Relaxed structures: Fm-3m Ir2P(110) on F-43m ZnS(110)

1 cell of Ir2P(110) on 1 of ZnS(110), with [1-10] along [1-10]; the film is strained by −2.9% and −2.9% in the plane and +3.1% along its normal. The learned potential PET-MAD placed the film on the substrate, for up to three pairs of terminations. DFT then relaxed up to 6 Å on each side of the interface, with the rest of the substrate held and the rest of the film rigid, and the same atoms of each slab alone.

The strained slab of Fm-3m Ir2P(110) alone (12 Ir and 6 P atoms), relaxed in r2SCAN+rVV10:
18
Lattice="3.7975 0 0 0 5.3705 0 0 0 24" pbc="T T F"
P 0 3.376 6.945
Ir 1.899 2 6.987
Ir 1.899 4.751 6.989
P 1.899 0.69 8.992
Ir 0 2.043 8.967
Ir 0 4.706 8.968
Ir 1.899 2.023 10.985
P 0 3.375 10.979
Ir 1.899 4.727 10.985
P 1.899 0.69 12.994
Ir 0 2.042 13.004
Ir 0 4.707 13.004
Ir 1.9 2.018 14.998
P 0.002 3.376 15.027
Ir 1.9 4.731 15.001
P 1.898 0.691 17.029
Ir 0 2.071 16.985
Ir 3.797 4.68 16.987
